Relaxed structures: amorphous SiO2/HfO2 with an oxide layer of 50% Po and 50% Ra

Each slab has the added oxide between SiO2 below and HfO2 above. Learned potentials melted, quenched and relaxed it. DFT then relaxed only its middle, for up to 12 steps.

A slab (Hf24O108Po4Ra4Si24), relaxed in r2SCAN:
164
Lattice="10.5 0 0 0 10.5 0 0 0 30" pbc="T T F"
O 7.792 6.409 5.398
O 9.318 0.576 5.511
O 5.131 6.697 5.506
O 0.735 9.336 5.535
O 4.4 3.028 5.588
O 6.5 4.325 5.551
O 9.634 3.344 5.682
O 7.236 1.981 5.837
O 1.735 3.892 5.773
O 2.828 7.731 5.795
O 10.344 5.91 5.889
Si 6.416 5.857 5.972
Si 8.843 1.992 6.172
Si 5.953 2.95 6.153
O 9.013 8.357 6.151
Si 9.833 9.723 6.248
Si 0.259 4.372 6.292
Si 9.035 6.769 6.353
Si 2.049 9.017 6.393
Si 3.193 3.701 6.501
O 2.794 10.474 6.5
Si 3.943 6.858 6.608
O 3.531 5.275 6.982
O 3.059 2.506 7.623
O 6.294 5.914 7.602
O 9.304 1.963 7.741
O 5.747 2.725 7.742
O 4.352 7.884 7.845
O 9.842 10.011 7.848
Si 2.815 0.906 7.853
O 0.318 4.396 7.92
O 8.743 6.346 7.926
O 1.593 8.544 7.875
O 1.346 0.961 8.544
Si 10.226 0.905 8.575
O 3.918 0.04 8.738
Si 7.461 5.685 8.704
O 7.516 4.09 9.021
Si 4.257 8.945 9.059
Si 6.169 3.176 9.222
O 1.071 6.494 9.295
Si 0.606 4.965 9.405
Si 1.551 8.022 9.386
O 5.03 4.077 9.925
O 7.226 6.707 9.95
O 5.628 8.858 9.867
O 3.061 8.285 9.976
O 9.656 0.895 10.085
O 6.411 1.832 10.074
O 9.855 4.506 10.388
O 0.601 8.838 10.376
O 1.672 4.368 10.584
Si 6.897 8.165 10.608
O 8.051 9.305 10.559
Si 8.842 0.075 11.224
Si 0.373 4.055 11.621
Si 6.324 1.521 11.675
Po 4.388 4.206 11.938
O 7.858 1.078 12.049
Si 0.324 8.693 11.981
O 5.336 0.358 12.09
O 2.482 0.761 12.111
O 9.922 7.358 12.13
O 6.479 7.857 12.136
O 0.607 2.586 12.233
O 9.876 9.982 12.335
O 5.905 2.929 12.43
Po 3.631 9.649 12.555
O 10.445 4.927 12.918
O 1.628 8.66 12.906
Si 1.905 1.945 13.079
O 5.35 5.628 13.059
O 3.072 3.1 13.223
O 7.997 5.939 13.245
Si 9.609 6.314 13.339
Si 6.545 6.718 13.32
O 3.901 9.84 14.45
O 1.415 1.514 14.531
O 6.28 7.452 14.704
O 10.023 6.791 14.772
Ra 9.701 2.924 15.2
Po 7.157 9.829 15.406
O 8.582 0.702 15.619
Ra 0.374 9.366 15.593
Ra 3.756 1.497 16.215
O 8.328 8.578 16.393
Po 7.891 6.277 16.494
Ra 4.082 7.739 16.456
O 9.175 4.715 16.949
O 5.794 10.106 16.874
O 6.025 5.512 17.036
O 2.406 9.942 17.012
O 8.129 6.527 18.475
O 0.421 0.859 18.697
O 4.058 0.862 18.746
O 3.957 3.58 18.718
O 3.838 6.122 18.699
O 7.583 0.978 18.77
O 0.626 3.6 18.809
O 0.652 6.106 18.77
O 4.136 8.825 18.835
O 0.419 8.865 18.801
O 7.476 3.87 18.948
Hf 5.622 4.83 18.947
O 7.527 8.996 18.965
Hf 2.211 10.12 18.992
Hf 9.419 4.877 19.064
Hf 5.826 10.192 19.122
Hf 9.241 10.223 19.24
Hf 2.253 4.925 19.292
O 5.891 6.374 20.208
Hf 0.526 2.206 20.31
Hf 4.025 2.209 20.323
Hf 7.515 2.333 20.314
Hf 0.534 7.494 20.315
Hf 4.047 7.502 20.331
Hf 7.607 7.535 20.322
O 2.255 1.105 20.479
O 5.794 1.12 20.574
O 9.302 6.321 20.577
O 9.273 1.102 20.67
O 5.676 3.633 20.743
O 9.327 3.603 20.732
O 2.292 6.333 20.71
O 2.292 8.845 20.695
O 2.307 3.604 20.816
O 5.764 8.86 20.801
O 9.307 8.877 20.806
O 0.534 7.72 22.448
O 4.035 7.721 22.448
O 7.536 7.721 22.45
O 0.535 2.468 22.456
O 4.032 2.469 22.456
O 7.533 2.47 22.458
O 0.535 4.995 22.646
O 4.031 4.995 22.643
O 7.533 4.997 22.646
O 0.534 10.247 22.646
O 4.039 10.248 22.645
O 7.538 10.249 22.642
Hf 2.283 3.878 22.938
Hf 5.782 3.881 22.936
Hf 9.283 3.88 22.937
Hf 2.287 9.132 22.929
Hf 5.788 9.132 22.929
Hf 9.285 9.131 22.932
Hf 0.535 1.215 24.04
Hf 4.037 1.215 24.039
Hf 7.536 1.216 24.039
Hf 0.536 6.467 24.033
Hf 4.034 6.468 24.032
Hf 7.534 6.468 24.033
O 2.282 2.508 24.414
O 5.78 2.513 24.412
O 9.286 2.51 24.412
O 2.283 7.761 24.401
O 5.785 7.763 24.403
O 9.287 7.761 24.405
O 2.287 0.066 24.459
O 5.79 0.069 24.461
O 9.283 0.067 24.464
O 2.285 5.318 24.463
O 5.782 5.322 24.457
O 9.283 5.32 24.461

A slab (Hf24O108Po4Ra4Si24), relaxed in r2SCAN:
164
Lattice="10.5 0 0 0 10.5 0 0 0 30" pbc="T T F"
O 3.676 7.601 5.261
O 3.082 10.198 5.394
O 5.307 5.463 5.476
O 2.122 2.226 5.557
O 2.661 4.949 5.551
O 0.123 4.007 5.752
O 5.762 9.239 5.767
Si 3.829 6.07 5.858
Si 4.127 9.036 5.94
O 0.396 0.261 5.985
O 7.866 4.524 6.01
O 7.292 7.121 6.001
Si 1.979 0.696 6.133
O 8.884 2.026 6.11
Si 1.704 3.715 6.114
O 8.358 9.813 6.064
Si 9.169 3.607 6.435
Si 6.698 5.622 6.357
Si 7.172 8.71 6.433
Si 9.377 0.523 6.563
O 3.804 6.419 7.441
O 4.008 9.13 7.556
O 2.336 0.606 7.728
O 6.385 2.378 7.675
O 1.901 3.538 7.717
O 6.119 5.39 7.909
O 9.402 3.874 8.02
O 7.287 8.563 8.067
O 9.405 0.626 8.19
O 8.967 6.445 8.304
Si 4.685 5.792 8.632
Si 3.455 10.267 8.552
Si 9.754 5.168 8.925
Si 5.908 1.719 8.952
O 0.86 5.498 8.977
Si 8.414 7.812 8.978
O 4.608 0.813 9.075
Si 1.97 4.272 9.13
O 9.764 8.749 9.197
O 3.552 4.714 9.318
Si 9.69 10.327 9.544
O 5.054 6.738 9.876
O 2.868 9.608 9.873
O 1.352 3.169 10.224
O 0.439 0.546 10.346
O 6.596 1.892 10.399
O 7.75 7.683 10.434
O 9.277 5.034 10.457
O 8.393 10.488 10.519
O 9.233 2.419 10.698
Si 0.331 2.095 10.915
Si 7.989 1.446 11.112
Si 4.886 7.041 11.456
Si 3.003 9.331 11.468
O 1.875 8.097 11.688
O 4.464 8.585 11.683
O 0.982 5.654 11.798
Si 9.876 5.431 11.893
O 3.642 6.119 12.03
Si 7.719 7.514 12.037
Si 2.121 6.651 12.344
O 6.274 6.739 12.258
O 9.102 6.737 12.42
O 2.622 10.44 12.494
O 0.488 2.076 12.551
O 7.839 1.3 12.692
O 9.576 4.284 12.96
O 7.79 8.797 13.014
Ra 0.414 9.752 13.628
Si 10.424 3.125 13.728
O 2.002 6.754 13.969
Si 7.881 1.492 14.314
O 9.224 2.397 14.578
O 1.094 3.707 14.616
O 6.447 2.038 14.771
Po 3.227 5.321 14.931
O 8.302 0.05 15.068
Po 7.056 8.549 15.066
O 4.794 6.472 15.34
O 8.077 6.916 15.267
O 0.456 0.496 16.1
Ra 6.581 4.819 16.445
O 3.613 0.224 16.508
Po 2.022 1.753 16.517
Ra 10.345 5.597 16.644
O 2.41 5.745 16.621
Po 5.554 1.163 16.708
O 4.377 2.85 16.975
O 7.622 9.069 16.996
O 10.436 8.625 17.146
O 7.334 2.321 17.238
Hf 9.322 10.289 17.162
O 0.555 3.086 17.295
Ra 3.825 7.919 17.866
O 2.22 1.568 18.624
O 6.266 6.506 18.59
O 9.366 1.352 18.735
O 5.567 1.373 18.876
O 9.101 3.999 19.003
O 5.82 9.228 19.042
O 1.96 9.44 18.961
O 5.764 3.936 19.051
Hf 0.353 8.274 19.12
O 9.035 9.433 19.064
Hf 7.46 2.673 19.2
O 2.286 3.991 19.174
O 9.249 6.83 19.188
Hf 3.989 2.824 19.277
Hf 0.446 2.879 19.261
O 1.401 6.63 19.324
Hf 7.408 8.013 19.34
O 4.01 6.514 20.259
Hf 5.71 5.49 20.424
Hf 5.598 0.014 20.519
Hf 2.243 0.129 20.51
Hf 9.206 0.251 20.595
O 7.452 1.305 20.644
Hf 2.378 5.421 20.555
Hf 8.997 5.351 20.565
O 0.509 1.384 20.698
O 3.857 1.395 20.66
O 0.365 4.344 20.927
O 7.352 6.642 20.892
O 4.04 4.067 21.001
O 7.449 4.064 20.972
O 0.331 9.26 20.989
O 7.439 9.316 21.035
O 3.894 9.417 21.039
O 2.174 0.012 22.661
O 5.674 0.014 22.655
O 9.165 0.014 22.657
O 2.176 5.263 22.665
O 5.678 5.266 22.667
O 9.167 5.264 22.669
O 2.178 2.735 22.854
O 5.675 2.737 22.859
O 9.173 2.738 22.857
O 2.177 7.984 22.857
O 5.68 7.984 22.86
O 9.176 7.984 22.857
Hf 0.426 3.851 23.146
Hf 3.927 3.851 23.148
Hf 0.426 9.099 23.142
Hf 3.929 9.098 23.141
Hf 7.426 9.1 23.141
Hf 7.424 3.854 23.151
Hf 2.176 1.262 24.244
Hf 5.675 1.26 24.244
Hf 9.172 1.263 24.243
Hf 2.177 6.514 24.249
Hf 5.678 6.513 24.253
Hf 9.175 6.514 24.253
O 0.427 5.217 24.62
O 3.927 5.216 24.623
O 7.423 5.217 24.631
O 0.419 10.467 24.613
O 3.928 10.464 24.614
O 7.421 10.467 24.615
O 0.427 2.407 24.666
O 3.923 2.406 24.673
O 7.424 2.409 24.673
O 0.427 7.66 24.671
O 3.927 7.659 24.671
O 7.429 7.662 24.675

A slab (Hf24O108Po4Ra4Si24), relaxed in r2SCAN:
164
Lattice="10.5 0 0 0 10.5 0 0 0 30" pbc="T T F"
O 2.317 4.683 5.282
O 10.159 4.002 5.444
O 4.77 3.497 5.475
O 4.715 6.122 5.553
O 7.372 3.883 5.834
Si 3.841 4.795 5.874
O 1.594 2.268 6.056
Si 1.159 3.825 6.07
O 6.919 7.622 6.086
O 6.469 1.469 6.308
O 2.811 0.039 6.428
Si 6.066 3.047 6.358
Si 8.874 3.632 6.396
O 8.157 9.908 6.429
Si 5.41 7.195 6.562
O 4.389 8.449 6.63
O 8.982 2.022 6.689
O 9.612 7.793 6.843
Si 7.846 0.887 6.985
Si 8.081 8.376 6.97
Si 2.26 1.358 7.204
Si 3.17 9.232 7.321
O 3.602 4.779 7.473
O 1.856 8.238 7.488
O 1.033 4.197 7.657
O 8.996 4.578 7.718
O 5.712 3.369 7.93
O 3.384 2.216 8.017
Si 0.318 7.854 7.963
O 5.585 6.609 8.077
O 1.217 0.791 8.307
Si 4.162 3.597 8.416
O 7.567 8.204 8.529
O 7.768 0.681 8.57
Si 10.361 4.846 8.571
O 0.245 6.421 8.737
O 3.718 9.927 8.698
O 10.392 9.069 8.94
Si 0.503 10.485 9.504
O 7.694 5.543 9.633
Po 4.163 6.486 9.64
Si 7.319 7.129 9.764
O 4.149 4.339 9.862
Si 8.229 1.196 10.028
O 7.967 2.793 9.988
O 10.002 4.342 10.065
O 9.852 0.904 10.162
Si 3.38 10.104 10.314
Si 8.381 4.3 10.427
O 5.836 7.114 10.515
O 1.764 10.328 10.544
O 4.229 0.826 10.946
O 8.329 7.715 10.86
O 3.725 8.722 11.086
O 7.4 0.418 11.175
O 3.402 6.283 11.619
O 7.948 4.418 11.98
O 5.96 2.61 12.082
O 1.834 3.832 12.124
Si 8.787 8.119 12.334
Si 4.896 1.384 12.354
Si 3.346 7.756 12.42
O 9.456 9.626 12.359
O 1.76 8.04 12.637
Po 3.598 4.193 12.71
O 9.839 7.001 12.824
Si 7.212 3.318 12.964
Po 7.689 0.03 13.223
O 5.568 0.214 13.217
Ra 0.77 1.659 13.195
O 3.695 2.087 13.199
O 8.373 2.191 13.276
O 7.507 8.343 13.33
Si 0.669 7.416 13.652
O 4.224 7.721 13.693
O 6.619 3.97 14.282
O 1.12 6.098 14.425
O 3.256 4.652 14.713
O 0.292 8.623 14.661
O 0.866 3.529 15.083
Si 1.701 4.865 15.319
Ra 5.894 7.368 15.611
O 9.363 0.085 16.199
Ra 8.929 3.759 16.24
Ra 4.981 3.184 16.33
Po 10.268 8.634 16.615
O 1.751 5.372 16.835
O 7.271 1.671 16.957
O 6.831 5.31 16.985
O 1.552 9.259 16.983
O 7.165 9.355 16.995
Si 8.004 0.236 17.112
O 0.316 7.494 18.56
O 8.378 0.238 18.735
O 0.471 3.617 18.723
O 5.642 7.311 18.67
O 5.715 3.612 18.793
O 3.012 3.676 18.77
O 8.171 7.248 18.838
O 0.509 0.331 18.878
O 3.015 0.336 18.877
O 5.842 0.272 18.93
O 8.241 3.723 18.87
Hf 1.756 5.419 18.903
O 2.859 7.242 18.879
Hf 6.907 5.514 18.954
Hf 6.854 8.911 19.148
Hf 1.728 9.069 19.131
Hf 1.66 1.993 19.282
Hf 6.911 2.02 19.267
Hf 9.621 3.806 20.338
O 0.256 5.566 20.308
Hf 4.292 7.221 20.312
Hf 9.569 7.261 20.3
Hf 4.373 0.241 20.375
Hf 9.659 0.243 20.407
Hf 4.333 3.76 20.361
O 5.454 5.505 20.452
O 5.448 8.939 20.609
O 0.254 8.987 20.595
O 0.241 2.032 20.721
O 5.47 2.018 20.704
O 2.934 5.43 20.735
O 8.221 1.934 20.799
O 2.949 2.035 20.839
O 8.248 5.499 20.777
O 2.967 9.03 20.791
O 8.195 9.049 20.754
O 4.108 0.25 22.469
O 9.359 0.243 22.477
O 9.357 3.749 22.477
O 4.106 3.751 22.473
O 9.354 7.248 22.475
O 4.102 7.259 22.471
O 6.833 0.249 22.67
O 1.582 0.251 22.664
O 6.833 3.75 22.671
O 1.581 3.752 22.665
O 6.829 7.25 22.668
O 1.577 7.252 22.665
Hf 2.699 2.001 22.954
Hf 7.949 1.999 22.963
Hf 2.695 5.503 22.956
Hf 7.945 5.502 22.961
Hf 2.697 9.002 22.953
Hf 7.947 9 22.96
Hf 0.116 0.247 24.056
Hf 5.361 0.248 24.055
Hf 0.113 3.749 24.058
Hf 5.361 3.749 24.057
Hf 0.111 7.25 24.057
Hf 5.358 7.251 24.056
O 4.07 2.002 24.426
O 9.322 2.002 24.432
O 4.066 5.505 24.427
O 9.32 5.502 24.431
O 4.069 9.006 24.427
O 9.32 8.999 24.433
O 1.262 1.998 24.478
O 6.51 1.999 24.483
O 1.26 5.5 24.48
O 6.507 5.5 24.483
O 1.262 9 24.48
O 6.509 8.998 24.483

A slab (Hf24O108Po4Ra4Si24), relaxed in r2SCAN:
164
Lattice="10.5 0 0 0 10.5 0 0 0 30" pbc="T T F"
O 1.498 8.148 5.229
O 9.318 9.075 5.33
O 4.139 8.991 5.358
O 3.448 6.298 5.648
O 6.758 9.815 5.598
Si 2.994 7.885 5.832
Si 0.307 8.926 6.02
O 0.81 10.486 6.123
Si 5.265 9.789 6.284
Si 8.231 9.89 6.257
O 5.073 0.924 6.459
O 8.931 0.849 6.648
O 4.364 3.748 6.689
O 0.397 2.699 6.901
Si 3.603 5.219 6.909
Si 0.012 1.104 7.011
Si 4.455 2.186 7.296
O 2.082 4.79 7.34
O 2.825 8.132 7.439
O 10.45 8.149 7.438
O 2.952 1.601 7.494
O 5.263 8.869 7.662
O 8.076 9.159 7.69
Si 1.056 3.74 8.009
O 4.382 6.175 8.017
O 8.307 6.559 8.109
Si 4.171 7.804 8.298
Si 9.045 8.014 8.268
O 0.596 0.721 8.509
O 5.297 2.321 8.695
Si 2.056 1.378 8.827
O 6.665 4.502 8.81
O 10.365 4.466 8.816
O 1.784 2.921 9.238
Si 7.537 5.759 9.291
Si 5.707 3.546 9.659
O 3.987 8.195 9.831
O 2.842 0.503 9.888
O 9.246 8.218 9.9
O 4.278 4.159 10.115
O 6.435 6.675 10.076
Si 10.136 4.831 10.397
O 8.588 5.281 10.416
O 0.545 6.116 10.791
O 6.485 3.314 11.067
Si 3.767 8.345 11.41
Si 2.848 0.714 11.488
O 10.393 3.66 11.486
Si 8.992 8.381 11.524
Si 3.641 3.809 11.567
O 2.434 4.812 11.711
Si 6.419 7.035 11.652
O 3.397 2.208 11.769
O 2.396 7.62 11.817
O 7.348 8.361 11.764
O 3.756 9.907 11.938
Si 1.641 6.187 11.977
O 9.518 9.847 11.989
O 1.364 0.559 12.056
O 4.972 7.561 12.161
Si 6.29 4.08 12.514
O 6.834 5.692 12.528
O 9.414 7.258 12.593
O 4.679 4.266 12.725
Si 10.466 0.323 12.876
O 9.672 1.735 13.072
Si 10.253 3.278 13.085
O 1.235 6.08 13.511
O 6.846 3.128 13.617
O 9.337 4.389 13.79
O 1.154 3.088 13.908
Hf 8.754 6.293 14.309
Po 6.562 9.576 14.296
O 0.387 10.2 14.303
O 3.314 1.303 14.797
O 7.41 7.826 14.787
Po 2.559 9.773 14.752
Si 1.318 6.449 15.1
Po 2.646 3.247 15.312
O 4.835 9.162 15.269
O 2.289 7.699 15.395
O 10.26 6.75 15.486
O 7.462 5.259 15.582
O 7.321 0.235 15.691
Po 7.357 3.233 15.725
O 1.969 5.244 15.945
O 5.494 3.353 16.52
O 2.171 10.152 16.61
Ra 10.113 0.762 16.811
Ra 5.103 6.075 16.788
O 1.75 2.742 17.029
Ra 4.859 0.666 17.189
O 8.649 2.94 17.435
Ra 1.543 8.103 18.259
O 9.81 6.937 19.048
O 3.83 6.995 18.98
O 9.842 9.701 19.025
O 6.594 1.923 19.14
O 3.458 4.424 19.065
O 6.754 7.127 19.14
Hf 1.636 3.288 19.161
O 6.686 4.439 19.247
O 3.753 9.711 19.154
O 6.745 9.656 19.242
O 10.289 4.239 19.256
Hf 8.369 3.239 19.383
O 0.597 1.631 19.477
O 3.269 1.935 19.451
Hf 8.448 8.274 19.622
Hf 5.013 3.12 19.733
Hf 5.143 8.313 19.748
O 8.622 1.641 20.631
Hf 10.26 5.768 20.647
O 1.552 6.737 20.649
Hf 10.253 0.303 20.668
Hf 3.415 0.369 20.738
Hf 6.836 0.561 20.724
Hf 3.3 5.788 20.672
Hf 6.805 5.785 20.807
O 5.101 1.649 21.128
O 1.713 4.2 21.079
O 1.587 9.982 21.142
O 5.046 4.401 21.244
O 8.49 4.416 21.159
O 5.071 6.925 21.196
O 8.484 6.952 21.154
O 8.513 9.632 21.234
O 5.091 9.655 21.29
O 3.304 0.305 22.872
O 6.824 0.307 22.877
O 10.319 0.312 22.877
O 3.32 5.558 22.875
O 6.802 5.561 22.877
O 10.32 5.562 22.872
O 3.313 3.029 23.058
O 6.809 3.034 23.064
O 10.314 3.039 23.075
O 3.317 8.281 23.066
O 6.82 8.285 23.074
O 10.319 8.285 23.064
Hf 8.561 4.15 23.357
Hf 1.567 4.152 23.356
Hf 5.059 4.154 23.36
Hf 1.568 9.402 23.358
Hf 5.067 9.396 23.356
Hf 8.57 9.403 23.363
Hf 3.311 1.565 24.453
Hf 6.811 1.568 24.455
Hf 10.315 1.566 24.461
Hf 3.316 6.814 24.459
Hf 6.815 6.814 24.461
Hf 10.319 6.818 24.455
O 1.563 0.274 24.833
O 5.061 0.274 24.819
O 8.569 0.276 24.835
O 1.568 5.525 24.827
O 5.061 5.522 24.838
O 8.564 5.524 24.823
O 1.568 2.716 24.884
O 5.059 2.715 24.884
O 8.557 2.715 24.883
O 1.566 7.966 24.885
O 5.066 7.964 24.886
O 8.571 7.964 24.887

A slab (Hf24O108Po4Ra4Si24), relaxed in r2SCAN:
164
Lattice="10.5 0 0 0 10.5 0 0 0 30" pbc="T T F"
O 9.98 6.447 5.233
O 8.835 9.25 5.253
O 1.002 4.284 5.579
O 8.344 1.584 5.66
Si 9.176 7.733 5.871
O 4.013 0.08 6.034
O 3.7 4.014 5.996
O 8.813 4.104 5.974
O 5.351 8.254 6.027
O 2.123 1.965 6.1
Si 10.143 5.045 6.073
O 7.734 7.048 6.063
Si 8.335 0.041 6.182
O 6.27 3.27 6.245
Si 2.203 3.553 6.405
Si 7.845 2.907 6.495
O 1.362 9.98 6.458
O 6.756 10.362 6.522
O 5.545 5.747 6.615
Si 2.582 0.539 6.687
Si 6.294 7.138 6.744
Si 5.262 9.753 6.651
Si 5.084 4.227 6.813
O 10.095 8.07 7.168
O 9.394 0.018 7.438
Si 0.196 9.522 7.523
O 10.331 5.324 7.676
O 1.98 3.914 7.993
O 7.871 2.614 8.111
O 4.989 9.603 8.238
O 2.798 0.661 8.286
O 6.611 7.559 8.292
O 4.756 4.007 8.382
Si 0.583 4.335 8.722
O 10.26 2.956 8.895
O 0.914 9.46 8.972
Si 5.79 8.592 9.243
Si 8.77 2.715 9.394
Si 1.921 0.131 9.602
Si 4.503 4.214 9.943
O 8.334 4.068 10.144
O 0.775 5.09 10.119
O 3.664 5.583 10.056
O 8.744 1.318 10.222
O 4.618 7.979 10.174
O 6.981 9.027 10.248
O 0.888 1.114 10.425
O 3.621 3.066 10.671
O 3.02 10.234 10.745
O 5.853 4.247 10.845
Si 3.576 6.975 10.828
O 9.396 7.875 10.827
O 7.235 6.407 10.908
O 2.058 7.533 10.892
Si 7.331 4.824 11.144
Si 7.834 7.93 11.141
Si 9.975 1.069 11.253
Po 0.417 6.525 11.603
O 9.999 10.222 12.135
O 9.649 2.29 12.33
Si 3.379 2.828 12.251
Si 3.357 10.39 12.346
O 4.155 6.644 12.376
O 1.806 2.816 12.573
O 8.004 4.486 12.59
O 3.991 1.381 12.653
O 7.348 8.255 12.67
O 1.814 5.541 12.941
O 4.374 9.304 12.944
O 1.926 10.373 13.149
O 3.998 4.053 13.194
Si 8.688 3.218 13.375
Si 3.34 5.554 13.353
O 0.56 8.054 13.358
Si 0.429 9.66 13.381
Hf 5.671 7.882 13.58
Po 0.847 2.133 14.232
O 5.968 6.007 14.222
O 7.673 2.43 14.277
O 9.976 3.788 14.294
O 10.425 10.324 14.747
O 3.418 6.184 14.868
O 6.551 8.31 15.398
Po 1.652 7.135 15.574
O 2 2.804 15.724
Ra 7.807 0.278 15.819
Po 7.265 6.457 15.864
O 2.471 8.768 16.097
Ra 4.667 3.644 16.156
O 5.701 1.453 16.95
Ra 10.263 4.182 17.026
O 9.035 6.781 17.174
O 5.974 6.082 17.349
O 9.637 1.384 17.353
O 1.905 6.115 17.355
Ra 1.938 0.518 17.571
O 4.233 10.232 18.691
O 4.093 2.736 18.808
Hf 5.521 1.226 18.852
O 7.554 3.047 18.886
O 7.421 0.392 19.014
O 0.48 8.242 18.982
O 7.387 8.221 19
O 0.406 2.737 19.104
Hf 9.047 1.672 19.171
Hf 9.169 7.096 19.169
O 3.92 7.537 19.197
Hf 2.012 6.767 19.292
Hf 5.869 6.799 19.346
O 0.065 5.633 19.581
O 7.761 5.793 19.83
O 2.451 5.037 20.154
O 5.384 5.08 20.223
O 2.165 10.353 20.347
O 9.431 0.108 20.484
Hf 3.92 3.656 20.535
Hf 3.951 9.307 20.462
Hf 0.639 3.917 20.606
Hf 7.248 4.005 20.576
Hf 7.409 9.528 20.575
Hf 0.519 9.371 20.704
O 5.621 10.458 20.781
O 5.719 2.669 21.047
O 9.15 3.048 21.019
O 5.779 7.954 21.044
O 9.183 8.06 21.044
O 2.099 7.872 21.082
O 2.202 2.717 21.154
O 0.438 3.917 22.719
O 3.937 3.915 22.723
O 7.441 3.92 22.725
O 0.443 9.166 22.732
O 3.952 9.169 22.73
O 7.447 9.171 22.735
O 0.443 1.392 22.914
O 3.943 1.393 22.92
O 7.444 1.396 22.926
O 0.443 6.645 22.918
O 3.943 6.646 22.917
O 7.443 6.646 22.925
Hf 2.192 2.51 23.204
Hf 5.692 2.511 23.211
Hf 9.194 2.511 23.207
Hf 2.194 7.761 23.212
Hf 5.695 7.763 23.217
Hf 9.195 7.765 23.218
Hf 0.441 5.175 24.302
Hf 3.939 5.175 24.304
Hf 7.441 5.176 24.309
Hf 0.445 10.429 24.31
Hf 3.944 10.427 24.312
Hf 7.445 10.429 24.316
O 2.191 1.079 24.735
O 5.691 1.079 24.74
O 9.198 1.08 24.737
O 2.19 3.886 24.673
O 5.69 3.886 24.678
O 9.192 3.887 24.676
O 2.192 6.325 24.733
O 5.689 6.325 24.74
O 9.194 6.326 24.737
O 2.197 9.137 24.681
O 5.695 9.139 24.686
O 9.195 9.138 24.689

A slab (Hf24O108Po4Ra4Si24), relaxed in r2SCAN:
164
Lattice="10.5 0 0 0 10.5 0 0 0 30" pbc="T T F"
O 6.786 10.088 5.287
O 1.712 0.873 5.415
O 9.535 0.22 5.492
O 4.285 0.281 5.48
O 4.627 8.132 5.546
O 7.779 2.079 5.846
O 3.583 2.873 5.838
O 4.343 5.45 5.793
O 2.183 6.984 5.861
Si 5.308 9.598 5.897
Si 8.001 0.454 6.024
Si 3.167 1.306 6.047
Si 0.483 0.132 6.226
O 9.868 6.897 6.171
Si 3.774 6.914 6.258
O 8.024 4.979 6.437
O 0.832 9.074 6.5
Si 4.42 4.039 6.621
Si 0.841 7.464 6.649
Si 7.532 3.424 6.77
O 5.934 3.531 6.828
Si 8.569 6.41 7.06
O 7.524 7.674 7.302
O 5.565 9.463 7.494
O 7.997 10.326 7.554
O 0.487 0.898 7.673
O 3.092 1.121 7.653
O 3.866 6.94 7.902
O 8.294 2.97 8.121
O 3.903 4.361 8.135
Si 7.041 9.083 8.056
O 1.005 6.893 8.173
Si 1.804 0.98 8.618
O 9.058 6.115 8.57
Si 3.947 5.738 9.009
Si 10.207 7.125 9.174
O 9.76 8.723 9.212
O 1.96 10.009 9.379
O 7.284 9.195 9.628
Si 8.708 2.534 9.66
O 8.741 0.88 9.845
O 1.9 2.044 9.77
O 10.182 3.1 9.97
O 2.719 5.406 10.039
O 5.081 6.42 10.008
Si 8.786 9.758 10.076
O 10.481 6.641 10.638
Po 5.114 0.314 10.804
O 7.767 3.271 10.773
O 3.217 8.088 10.798
Si 0.815 2.428 10.942
Si 2.325 9.462 10.879
Si 4.723 7.556 11.178
O 5.574 8.926 11.385
Si 2.531 4.845 11.541
O 3.259 0.12 11.569
O 8.954 9.408 11.634
O 1.704 3.494 11.733
O 1.035 9.156 11.752
O 0.239 1.391 11.986
O 5.947 1.294 12.2
O 3.974 4.538 12.197
Si 10.436 6.126 12.153
Si 8.036 3.897 12.285
O 9.283 5.003 12.274
O 1.523 5.802 12.418
O 5.001 6.823 12.587
Si 10.186 9.036 12.636
O 6.656 4.676 12.753
Si 5.148 5.258 13.111
O 10.114 7.422 13.087
O 8.448 2.771 13.364
O 10.082 9.692 14.072
Po 10.245 1.756 14.28
O 4.465 10.424 14.29
Po 6.333 0.826 14.532
O 4.748 5.241 14.643
O 0.227 3.7 14.826
O 2.151 9.34 14.846
Po 2.194 4.428 14.855
O 2.217 1.602 14.969
Si 3.027 0.158 15.104
O 5.723 2.503 15.2
O 1.737 6.348 15.158
Hf 0.375 7.994 15.455
O 8.745 1.611 15.76
Ra 4.277 7.772 15.864
Ra 7.511 4.387 16.023
O 9.454 6.735 16.027
O 6.64 7.002 16.54
O 6.571 10.415 16.452
O 3.594 0.283 16.667
O 9.446 9.217 16.713
O 2.379 3.945 16.777
O 0.766 0.709 17.119
O 1.369 8.034 17.146
Hf 2.322 1.942 17.323
Hf 8.452 0.433 17.397
Hf 8.216 7.572 17.412
Hf 5.304 0.392 18.154
O 4.088 2.056 18.323
Hf 0.602 9.547 18.251
O 7.106 1.656 18.384
O 7.527 9.285 18.621
O 8.172 5.984 18.655
O 4.674 9.082 18.748
O 9.611 0.185 19.093
Ra 2.041 6.322 19.122
O 1.69 2.548 19.151
O 2.121 9.758 19.342
O 10.01 8.034 19.487
O 9.365 2.774 19.67
O 5.621 3.49 20.144
O 5.158 0.704 20.177
Hf 7.443 2.553 20.229
O 0.235 5.008 20.313
Hf 8.598 9.483 20.335
Hf 3.869 2.498 20.359
Hf 9.086 6.107 20.401
Ra 5.538 6.151 20.418
Hf 3.699 9.644 20.483
Hf 0.524 3.086 20.616
O 7.871 0.755 21.042
O 2.713 4.085 20.985
O 7.93 4.522 21.012
O 7.851 7.687 21.023
O 3.133 7.789 21.001
O 2.755 0.936 21.106
O 4.114 2.582 22.646
O 9.365 2.578 22.642
O 4.114 6.08 22.645
O 9.364 6.077 22.643
O 4.114 9.579 22.645
O 9.363 9.576 22.643
O 1.586 2.578 22.842
O 6.836 2.577 22.84
O 1.586 6.079 22.84
O 6.835 6.077 22.838
O 1.586 9.58 22.841
O 6.835 9.578 22.839
Hf 2.698 0.829 23.129
Hf 7.948 0.827 23.125
Hf 2.699 4.331 23.129
Hf 7.949 4.327 23.125
Hf 2.7 7.83 23.128
Hf 7.948 7.828 23.126
Hf 0.111 2.577 24.229
Hf 5.363 2.578 24.23
Hf 0.111 6.077 24.229
Hf 5.362 6.077 24.229
Hf 0.112 9.576 24.23
Hf 5.362 9.577 24.23
O 4.065 0.831 24.603
O 9.314 0.83 24.601
O 4.065 4.334 24.605
O 9.315 4.329 24.602
O 4.065 7.83 24.604
O 6.508 7.827 24.649
O 9.314 7.828 24.601
O 1.257 0.827 24.653
O 6.507 0.827 24.652
O 1.255 4.328 24.651
O 6.507 4.327 24.651
O 1.257 7.828 24.653
